Relaxed structures: CdS0.5625Se0.3125Te0.125/Hg0.0625Cd0.9375S on InP(001)

Each layer is strained to the substrate's lattice, and an alloy is one quasirandom cell.

Bulk CdS0.5625Se0.3125Te0.125, strained in its (001) plane (16 Cd, 9 S, 5 Se and 2 Te atoms), relaxed in r2SCAN+rVV10:
32
Lattice="8.3226 0 0 0 8.3226 0 0 0 12.4343" pbc="T T T"
Cd 8.27 4.163 0.686
Cd 8.312 8.321 0.792
Cd 4.219 4.317 0.861
Cd 4.163 8.192 0.964
Se 2.033 4.196 2.326
S 6.295 4.198 2.323
S 2.03 8.285 2.324
S 6.288 8.289 2.322
Cd 6.248 2.073 3.731
Cd 2.079 2.019 3.818
Cd 6.313 6.256 3.827
Cd 2.011 6.302 3.914
Se 4.194 2.001 5.388
Se 8.293 2.015 5.399
Se 4.19 6.307 5.393
S 8.291 6.314 5.395
Cd 8.24 4.231 6.798
Cd 4.254 4.148 6.883
Cd 8.32 8.25 7.04
Cd 4.163 8.316 7.131
Te 2.052 4.202 8.554
Se 6.281 4.214 8.558
S 2.047 8.261 8.559
S 6.275 8.275 8.555
Cd 6.385 2.024 10.006
Cd 1.92 1.93 10.115
Cd 6.242 6.31 10.183
Cd 2.089 6.37 10.289
S 8.281 2.04 11.708
Te 4.186 2.053 11.7
S 4.196 6.295 11.709
S 8.295 6.283 11.702

A superlattice of the two layers (46 Cd, 2 Hg, 37 S, 9 Se and 2 Te atoms), relaxed in r2SCAN:
96
Lattice="8.3226 0 0 0 8.3226 0 0 0 36.1515" pbc="T T T"
Cd 0.012 0.001 0.803
Cd 4.213 4.172 0.813
Cd 8.272 4.158 0.79
Cd 4.144 8.314 0.823
Se 2.073 4.168 2.347
S 6.251 4.173 2.332
S 2.071 8.312 2.295
S 6.247 8.316 2.252
Cd 6.244 2.048 3.735
Cd 2.081 2.003 3.844
Cd 6.276 6.284 3.768
Cd 2.045 6.317 3.872
S 8.288 6.32 5.323
Se 4.199 1.994 5.403
Se 8.286 2.012 5.4
Se 4.196 6.309 5.39
Cd 8.24 4.255 6.765
Cd 4.255 4.151 6.882
Cd 8.318 8.226 7.014
Cd 4.162 8.308 7.135
Te 2.043 4.203 8.542
Se 6.29 4.215 8.544
S 2.038 8.255 8.547
S 6.283 8.269 8.543
Cd 6.381 2.022 9.992
Cd 1.918 1.926 10.103
Cd 6.243 6.308 10.172
Cd 2.088 6.369 10.281
Te 4.186 2.035 11.694
S 8.276 2.024 11.697
S 4.198 6.307 11.699
S 8.293 6.293 11.693
Cd 8.268 4.159 13.087
Cd 8.297 8.317 13.237
Cd 4.22 4.317 13.267
Cd 4.181 8.186 13.415
Se 2.029 4.207 14.718
S 6.297 4.205 14.723
S 2.028 8.274 14.76
S 6.294 8.276 14.806
Cd 2.086 2.033 16.208
Cd 6.244 2.104 16.162
Cd 6.34 6.213 16.295
Cd 1.984 6.287 16.343
Se 4.177 2.078 17.797
Se 8.313 2.103 17.801
Se 4.174 6.243 17.806
S 8.309 6.236 17.884
Cd 4.174 0 19.411
Cd 0.003 4.2 19.401
Cd 4.159 4.16 19.413
Hg 8.31 8.314 19.393
S 2.077 4.167 20.872
S 6.246 4.167 20.87
S 2.091 8.32 20.872
S 6.232 8.321 20.896
Cd 2.074 2.083 22.329
Cd 6.249 2.092 22.338
Cd 2.081 6.244 22.342
Cd 6.243 6.235 22.349
S 0.003 2.083 23.801
S 4.159 2.083 23.79
S 0.003 6.242 23.803
S 4.16 6.242 23.804
Cd 0.001 0.002 25.261
Cd 4.162 0.005 25.256
Cd 0.001 4.162 25.265
Cd 4.161 4.158 25.259
S 2.082 0.001 26.721
S 6.241 0.001 26.722
S 2.083 4.162 26.721
S 6.241 4.162 26.722
Cd 2.084 2.081 28.181
Cd 6.239 2.08 28.183
Cd 2.083 6.244 28.181
Cd 6.24 6.245 28.184
S 0.001 2.099 29.635
S 4.161 2.084 29.645
S 0.001 6.226 29.64
S 4.16 6.24 29.646
Hg 0.01 0.003 31.112
Cd 4.152 0 31.097
Cd 0 4.159 31.123
Cd 4.162 4.162 31.11
S 2.1 0.003 32.596
S 6.223 0.004 32.57
S 2.084 4.159 32.576
S 6.239 4.159 32.577
Cd 2.091 2.09 34.049
Cd 6.231 2.075 34.033
Cd 2.081 6.233 34.042
Cd 6.24 6.249 34.025
S 4.168 2.08 35.517
S 8.316 2.077 35.488
S 4.167 6.244 35.498
S 8.315 6.243 35.49
